Relaxed structures from a DFT study of SiMe4 adsorbed on Si(100)-(2×1), with one F on each dimer atom

They can include metastable forms and reference structures, such as a clean host or a free molecule. Learned potentials proposed many of the starting structures, and made any amorphous part.

A slab (C4F8H28Si57), relaxed in r2SCAN+rVV10 with the first 32 atoms held:
97
Lattice="10.8715 0 0 0 10.8715 0 0 0 31" pbc="T T F"
H 0.805 0.805 5.004
H 6.24 0.804 5
H 1.912 1.912 5.004
H 7.35 1.914 5
H 3.523 3.523 5.004
H 8.957 3.522 5
H 4.63 4.63 5.004
H 10.068 4.632 5
H 0.804 6.24 5
H 6.241 6.241 5.004
H 7.348 7.348 5.004
H 1.914 7.35 5
H 3.522 8.957 5
H 8.959 8.959 5.004
H 4.632 10.068 5
H 10.066 10.066 5.004
Si 0 0 5.927
Si 5.436 0 5.927
Si 2.718 2.718 5.927
Si 8.154 2.718 5.927
Si 0 5.436 5.927
Si 5.436 5.436 5.927
Si 2.718 8.154 5.927
Si 8.154 8.154 5.927
Si 4.077 1.359 7.286
Si 9.513 1.359 7.286
Si 1.359 4.077 7.286
Si 6.795 4.077 7.286
Si 4.077 6.795 7.286
Si 9.513 6.795 7.286
Si 1.359 9.513 7.286
Si 6.795 9.513 7.286
Si 8.134 0.02 8.644
Si 5.457 2.698 8.643
Si 10.851 2.738 8.642
Si 8.175 5.416 8.642
Si 2.698 5.456 8.643
Si 0.02 8.134 8.644
Si 5.416 8.175 8.642
Si 2.738 10.851 8.642
Si 1.357 1.356 9.927
Si 4.078 4.077 9.929
Si 6.798 6.798 9.927
Si 9.513 9.514 9.932
Si 6.795 1.36 10.071
Si 9.512 4.077 10.07
Si 1.36 6.795 10.07
Si 4.078 9.514 10.07
Si 2.716 2.714 11.25
Si 0.001 0.001 11.26
Si 5.44 5.439 11.251
Si 8.154 8.155 11.259
Si 5.435 0.001 11.463
Si 8.153 2.72 11.464
Si 0.001 5.436 11.461
Si 2.72 8.154 11.462
Si 9.57 1.305 12.731
Si 4.016 1.419 12.724
Si 1.417 4.014 12.72
Si 6.737 4.139 12.725
Si 4.141 6.739 12.722
Si 9.457 6.85 12.729
Si 6.851 9.457 12.73
Si 1.306 9.571 12.73
Si 2.218 0.503 13.939
Si 0.505 2.217 13.938
Si 4.939 3.216 13.933
Si 3.213 4.941 13.923
Si 7.654 5.938 13.939
Si 5.94 7.651 13.938
Si 10.371 8.656 13.931
Si 8.658 10.369 13.932
F 2.614 0.095 15.436
F 0.103 2.619 15.436
F 5.407 2.743 15.389
F 2.736 5.413 15.381
F 8.071 5.541 15.433
F 5.54 8.059 15.435
F 10.76 8.266 15.436
F 8.27 10.756 15.438
H 2.728 3.19 16.543
H 4.983 5.43 16.483
H 3.831 2.063 17.347
H 6.13 4.354 17.296
C 3.121 2.875 17.514
C 5.32 5.067 17.458
H 2.195 6.019 17.855
H 5.735 5.928 17.989
H 2.278 2.47 18.08
Si 3.907 4.309 18.438
C 2.616 5.619 18.78
H 3.045 6.455 19.338
H 1.792 5.215 19.373
H 5.354 2.899 19.888
C 4.594 3.665 20.057
H 5.055 4.468 20.638
H 3.808 3.221 20.673

A slab (C4F8H28Si57), relaxed in r2SCAN+rVV10 with the first 32 atoms held:
97
Lattice="10.8715 0 0 0 10.8715 0 0 0 31" pbc="T T F"
H 0.805 0.805 5.004
H 6.24 0.804 5
H 1.912 1.912 5.004
H 7.35 1.914 5
H 3.523 3.523 5.004
H 8.957 3.522 5
H 4.63 4.63 5.004
H 10.068 4.632 5
H 0.804 6.24 5
H 6.241 6.241 5.004
H 7.348 7.348 5.004
H 1.914 7.35 5
H 3.522 8.957 5
H 8.959 8.959 5.004
H 4.632 10.068 5
H 10.066 10.066 5.004
Si 0 0 5.927
Si 5.436 0 5.927
Si 2.718 2.718 5.927
Si 8.154 2.718 5.927
Si 0 5.436 5.927
Si 5.436 5.436 5.927
Si 2.718 8.154 5.927
Si 8.154 8.154 5.927
Si 4.077 1.359 7.286
Si 9.513 1.359 7.286
Si 1.359 4.077 7.286
Si 6.795 4.077 7.286
Si 4.077 6.795 7.286
Si 9.513 6.795 7.286
Si 1.359 9.513 7.286
Si 6.795 9.513 7.286
Si 8.133 0.021 8.644
Si 5.456 2.698 8.643
Si 10.851 2.739 8.643
Si 8.175 5.417 8.642
Si 2.697 5.456 8.643
Si 0.019 8.135 8.644
Si 5.415 8.176 8.642
Si 2.737 10.852 8.642
Si 1.357 1.357 9.928
Si 4.076 4.076 9.929
Si 6.798 6.798 9.926
Si 9.511 9.513 9.933
Si 6.793 1.36 10.072
Si 9.511 4.077 10.07
Si 1.357 6.795 10.07
Si 4.077 9.516 10.069
Si 5.439 5.439 11.248
Si 10.87 0.001 11.259
Si 2.716 2.715 11.254
Si 8.152 8.154 11.261
Si 5.433 0.004 11.466
Si 8.152 2.72 11.463
Si 10.869 5.436 11.463
Si 2.716 8.157 11.459
Si 9.568 1.305 12.73
Si 4.015 1.421 12.733
Si 1.413 4.015 12.723
Si 6.734 4.14 12.724
Si 4.139 6.742 12.714
Si 9.453 6.849 12.733
Si 6.848 9.457 12.731
Si 1.302 9.571 12.729
Si 2.214 0.501 13.942
Si 0.5 2.216 13.94
Si 4.934 3.225 13.936
Si 3.211 4.949 13.918
Si 7.646 5.938 13.94
Si 5.935 7.651 13.936
Si 10.369 8.656 13.932
Si 8.656 10.369 13.932
F 2.608 0.079 15.435
F 0.085 2.617 15.434
F 5.399 2.783 15.402
F 2.748 5.431 15.377
F 8.039 5.544 15.442
F 5.532 8.046 15.435
F 10.759 8.269 15.437
F 8.269 10.757 15.438
H 2.677 3.15 16.441
H 4.852 5.481 16.711
H 3.719 2.015 17.311
C 2.976 2.804 17.435
H 5.921 4.311 17.496
C 5.117 5.027 17.67
H 1.932 5.906 17.794
H 2.089 2.361 17.894
H 5.513 5.828 18.3
Si 3.631 4.22 18.484
C 2.278 5.487 18.741
H 1.414 5.042 19.241
H 2.627 6.315 19.363
H 4.956 2.79 20.032
C 4.161 3.531 20.143
H 3.326 3.046 20.655
H 4.536 4.321 20.798

A slab (C4F8H28Si57), relaxed in r2SCAN+rVV10 with the first 32 atoms held:
97
Lattice="10.8715 0 0 0 10.8715 0 0 0 31" pbc="T T F"
H 0.805 0.805 5.004
H 6.24 0.804 5
H 1.912 1.912 5.004
H 7.35 1.914 5
H 3.523 3.523 5.004
H 8.957 3.522 5
H 4.63 4.63 5.004
H 10.068 4.632 5
H 0.804 6.24 5
H 6.241 6.241 5.004
H 7.348 7.348 5.004
H 1.914 7.35 5
H 3.522 8.957 5
H 8.959 8.959 5.004
H 4.632 10.068 5
H 10.066 10.066 5.004
Si 0 0 5.927
Si 5.436 0 5.927
Si 2.718 2.718 5.927
Si 8.154 2.718 5.927
Si 0 5.436 5.927
Si 5.436 5.436 5.927
Si 2.718 8.154 5.927
Si 8.154 8.154 5.927
Si 4.077 1.359 7.286
Si 9.513 1.359 7.286
Si 1.359 4.077 7.286
Si 6.795 4.077 7.286
Si 4.077 6.795 7.286
Si 9.513 6.795 7.286
Si 1.359 9.513 7.286
Si 6.795 9.513 7.286
Si 8.134 0.017 8.643
Si 5.454 2.698 8.643
Si 10.852 2.741 8.642
Si 8.174 5.417 8.644
Si 2.694 5.456 8.641
Si 0.019 8.134 8.644
Si 5.419 8.174 8.643
Si 2.738 10.853 8.643
Si 1.36 1.365 9.928
Si 4.069 4.075 9.926
Si 6.798 6.798 9.933
Si 9.511 9.509 9.934
Si 6.793 1.355 10.067
Si 9.515 4.079 10.07
Si 1.356 6.793 10.07
Si 4.079 9.513 10.068
Si 10.869 0.008 11.248
Si 5.425 5.44 11.244
Si 2.715 2.72 11.263
Si 8.159 8.15 11.273
Si 8.155 2.713 11.452
Si 0 5.436 11.47
Si 2.718 8.154 11.454
Si 5.437 10.869 11.465
Si 9.566 1.302 12.727
Si 4.02 1.413 12.729
Si 1.413 4.022 12.74
Si 6.727 4.128 12.697
Si 4.129 6.739 12.724
Si 6.852 9.456 12.739
Si 1.302 9.575 12.707
Si 9.461 6.846 12.753
Si 2.21 0.5 13.927
Si 0.499 2.212 13.936
Si 4.935 3.222 13.924
Si 3.224 4.935 13.935
Si 7.63 5.921 13.911
Si 5.933 7.647 13.933
Si 10.383 8.668 13.93
Si 8.659 10.371 13.94
F 2.595 0.102 15.43
F 0.106 2.584 15.444
F 5.341 2.841 15.426
F 2.862 5.324 15.445
F 7.966 5.459 15.409
F 5.542 8.019 15.441
F 10.849 8.322 15.422
F 8.276 10.777 15.441
H 10.359 5.465 16.151
H 8.227 7.665 16.641
H 0.744 6.371 17.003
C 10.79 5.668 17.135
H 0.339 4.73 17.506
H 9.353 8.697 17.531
C 8.657 7.861 17.628
H 7.692 4.708 17.805
Si 9.506 6.337 18.329
H 7.838 8.185 18.276
C 8.231 5.019 18.702
H 8.702 4.131 19.13
H 7.495 5.381 19.424
H 0.232 7.61 19.745
C 10.372 6.818 19.919
H 0.032 5.966 20.351
H 9.664 7.179 20.667

A slab (C4F8H28Si57), relaxed in r2SCAN+rVV10 with the first 32 atoms held:
97
Lattice="10.8715 0 0 0 10.8715 0 0 0 31" pbc="T T F"
H 0.805 0.805 5.004
H 6.24 0.804 5
H 1.912 1.912 5.004
H 7.35 1.914 5
H 3.523 3.523 5.004
H 8.957 3.522 5
H 4.63 4.63 5.004
H 10.068 4.632 5
H 0.804 6.24 5
H 6.241 6.241 5.004
H 7.348 7.348 5.004
H 1.914 7.35 5
H 3.522 8.957 5
H 8.959 8.959 5.004
H 4.632 10.068 5
H 10.066 10.066 5.004
Si 0 0 5.927
Si 5.436 0 5.927
Si 2.718 2.718 5.927
Si 8.154 2.718 5.927
Si 0 5.436 5.927
Si 5.436 5.436 5.927
Si 2.718 8.154 5.927
Si 8.154 8.154 5.927
Si 4.077 1.359 7.286
Si 9.513 1.359 7.286
Si 1.359 4.077 7.286
Si 6.795 4.077 7.286
Si 4.077 6.795 7.286
Si 9.513 6.795 7.286
Si 1.359 9.513 7.286
Si 6.795 9.513 7.286
Si 8.135 0.02 8.644
Si 5.456 2.701 8.643
Si 10.852 2.737 8.643
Si 8.171 5.417 8.643
Si 2.699 5.457 8.644
Si 0.022 8.135 8.642
Si 5.415 8.173 8.644
Si 2.738 10.849 8.642
Si 1.358 1.353 9.928
Si 4.079 4.081 9.932
Si 6.792 6.793 9.933
Si 9.518 9.514 9.93
Si 6.794 1.361 10.067
Si 9.509 4.077 10.066
Si 1.362 6.799 10.07
Si 4.074 9.51 10.071
Si 2.721 2.711 11.246
Si 5.432 5.441 11.271
Si 8.159 8.152 11.25
Si 0.003 10.869 11.265
Si 5.435 0.001 11.455
Si 8.151 2.72 11.462
Si 10.868 5.439 11.452
Si 2.718 8.155 11.472
Si 9.565 1.305 12.728
Si 4.021 1.414 12.724
Si 1.411 4.015 12.701
Si 6.739 4.134 12.735
Si 9.457 6.85 12.726
Si 6.855 9.458 12.71
Si 1.305 9.569 12.746
Si 4.129 6.745 12.752
Si 2.214 0.516 13.935
Si 0.5 2.224 13.923
Si 4.93 3.218 13.932
Si 3.206 4.917 13.916
Si 7.654 5.94 13.937
Si 5.953 7.662 13.929
Si 10.363 8.655 13.937
Si 8.652 10.368 13.927
F 2.603 0.168 15.448
F 0.118 2.627 15.426
F 5.307 2.828 15.438
F 2.756 5.258 15.417
F 8.051 5.557 15.44
F 5.613 8.105 15.429
F 10.726 8.26 15.446
F 8.253 10.755 15.43
H 2.746 7.698 16.108
H 4.86 5.523 16.838
H 3.66 8.966 16.934
C 2.918 8.178 17.075
H 1.982 8.654 17.376
H 5.865 6.717 17.666
H 1.845 5.145 17.804
C 5.024 6.033 17.791
Si 3.482 6.937 18.366
H 5.321 5.271 18.517
C 2.112 5.706 18.701
H 1.211 6.211 19.056
H 2.41 4.986 19.467
H 4.68 8.59 19.787
C 3.882 7.861 19.945
H 3.01 8.402 20.319
H 4.209 7.178 20.732
